Relaxed surfaces of AcPdGa3 (Cmcm)

Miller indices refer to the conventional cell with roughly a = 6.5 Å, b = 10.6 Å, c = 6.2 Å. A slab's termination, or an adsorbate's site, needn't be the most stable one. Unless it was free, the lattice is the bulk crystal's, which may come from another functional.

A (110) slab with Ac2Ga8 beyond the crystal's formula (4 Ac, 14 Ga and 2 Pd atoms), relaxed in r2SCAN:
20
Lattice="6.0596 0 0 0 6.2023 0 0 0 25.7314" pbc="T T F"
Ga 4.545 4.211 8.094
Ac 1.515 5.462 8.666
Ga 0.18 2.415 8.784
Ga 2.85 2.415 8.784
Ga 4.545 0.452 9.112
Ga 1.515 3.065 11.012
Ga 3.074 0.962 11.355
Ga 6.015 0.962 11.355
Ac 4.545 4.098 11.572
Pd 1.515 5.317 12.237
Pd 4.545 0.885 13.495
Ac 1.515 2.105 14.159
Ga 0.045 5.24 14.377
Ga 2.985 5.24 14.377
Ga 4.545 3.137 14.719
Ga 1.515 5.75 16.619
Ga 3.21 3.788 16.947
Ga 5.88 3.788 16.947
Ac 4.545 0.741 17.065
Ga 1.515 1.991 17.637

A (110) slab with Ac2Ga8 beyond the crystal's formula (8 Ac, 26 Ga and 6 Pd atoms), relaxed in r2SCAN:
40
Lattice="6.2023 0 0 0 12.1193 0 0 0 25.7314" pbc="T T F"
Ga 4.228 7.577 8.146
Pd 4.267 1.516 8.512
Ac 5.48 4.556 8.669
Ac 5.487 10.6 8.679
Ga 2.424 3.219 8.808
Ga 2.422 5.89 8.775
Ga 2.423 9.272 8.795
Ga 2.431 11.932 8.818
Ga 0.494 1.522 9.011
Ga 0.451 7.58 9.167
Ga 3.08 4.588 11.017
Ga 3.086 10.577 11.04
Ga 1.005 0.039 11.296
Ga 1.001 2.984 11.288
Ga 0.966 6.107 11.38
Ga 0.972 9.061 11.384
Ac 4.122 1.511 11.497
Ac 4.108 7.594 11.598
Pd 5.338 4.52 12.212
Pd 5.346 10.639 12.289
Pd 0.857 1.48 13.443
Pd 0.865 7.599 13.519
Ac 2.095 4.525 14.133
Ac 2.081 10.609 14.234
Ga 5.23 3.059 14.348
Ga 5.236 6.012 14.351
Ga 5.201 9.136 14.444
Ga 5.198 12.081 14.436
Ga 3.116 1.542 14.692
Ga 3.122 7.531 14.714
Ga 5.751 4.54 16.564
Ga 5.708 10.598 16.72
Ga 3.772 0.187 16.913
Ga 3.78 2.847 16.936
Ga 3.778 8.9 16.924
Ga 3.78 6.229 16.956
Ac 0.716 1.519 17.052
Ac 0.722 7.563 17.062
Pd 1.935 10.603 17.219
Ga 1.974 4.543 17.585

A (110) slab with Ac2Ga8 beyond the crystal's formula (8 Ac, 26 Ga and 6 Pd atoms), relaxed in r2SCAN:
40
Lattice="8.6711 0 0 0.2018 8.6688 0 0 0 25.7314" pbc="T T F"
Ga 6.371 8.34 8.119
Pd 2.031 4.109 8.552
Ac 4.965 2.766 8.652
Ac 0.77 7.071 8.694
Ga 1.794 1.599 8.798
Ga 8.188 3.944 8.779
Ga 6.345 5.871 8.774
Ga 3.9 8.357 8.761
Ga 7.879 1.356 9.12
Ga 3.786 5.807 9.099
Ga 3.276 1.055 11.001
Ga 7.698 5.423 11.031
Ga 0.674 0.709 11.317
Ga 7.28 2.835 11.307
Ga 5.128 5.073 11.364
Ga 3.072 7.162 11.371
Ac 1.902 3.98 11.524
Ac 6.299 8.266 11.58
Pd 4.875 2.654 12.209
Pd 0.653 6.987 12.282
Pd 8.22 1.682 13.45
Pd 3.998 6.015 13.522
Ac 2.574 0.403 14.152
Ac 6.971 4.689 14.207
Ga 5.801 1.507 14.361
Ga 3.744 3.595 14.367
Ga 1.593 5.833 14.424
Ga 8.199 7.959 14.415
Ga 1.175 3.246 14.7
Ga 5.597 7.614 14.73
Ga 5.087 2.861 16.632
Ga 0.994 7.313 16.611
Ga 7.079 7.07 16.934
Ga 4.973 0.312 16.97
Ac 8.103 1.598 17.038
Ga 2.528 2.798 16.957
Ga 0.685 4.724 16.952
Ac 3.908 5.903 17.079
Pd 6.842 4.56 17.18
Ga 2.502 0.329 17.612

A (110) slab (4 Ac, 12 Ga and 4 Pd atoms), relaxed in r2SCAN:
20
Lattice="6.0596 0 0 0 6.2023 0 0 0 25.1777" pbc="T T F"
Ga 1.515 3.087 8.005
Ga 3.145 1.098 8.325
Ga 5.944 1.098 8.325
Ac 4.545 4.181 8.517
Pd 1.515 5.407 9.143
Pd 4.545 0.916 10.536
Ac 1.515 2.103 11.191
Ga 0.061 5.24 11.301
Ga 2.969 5.24 11.301
Ga 4.545 3.174 11.719
Ga 1.515 5.826 13.459
Ga 3.091 3.761 13.877
Ga 5.999 3.761 13.877
Ac 4.545 0.695 13.987
Pd 1.515 1.882 14.642
Pd 4.545 3.594 16.035
Ac 1.515 4.82 16.661
Ga 0.115 1.7 16.853
Ga 2.914 1.7 16.853
Ga 4.545 5.913 17.173

A (110) slab (4 Ac, 12 Ga and 4 Pd atoms), relaxed in r2SCAN:
20
Lattice="6.0596 0 0 0 6.2023 0 0 0 25.7314" pbc="T T F"
Pd 4.545 4.289 8.514
Ac 1.515 5.528 8.739
Ga 0.179 2.44 8.805
Ga 2.851 2.44 8.805
Ga 4.545 0.514 9.064
Ga 1.515 3.083 11.049
Ga 3.085 1.023 11.34
Ga 6.005 1.023 11.34
Ac 4.545 4.136 11.527
Pd 1.515 5.369 12.238
Pd 4.545 0.834 13.493
Ac 1.515 2.066 14.205
Ga 0.055 5.18 14.391
Ga 2.975 5.18 14.391
Ga 4.545 3.119 14.682
Ga 1.515 5.688 16.667
Ga 3.208 3.763 16.927
Ga 5.881 3.763 16.927
Ac 4.545 0.674 16.993
Pd 1.515 1.914 17.217
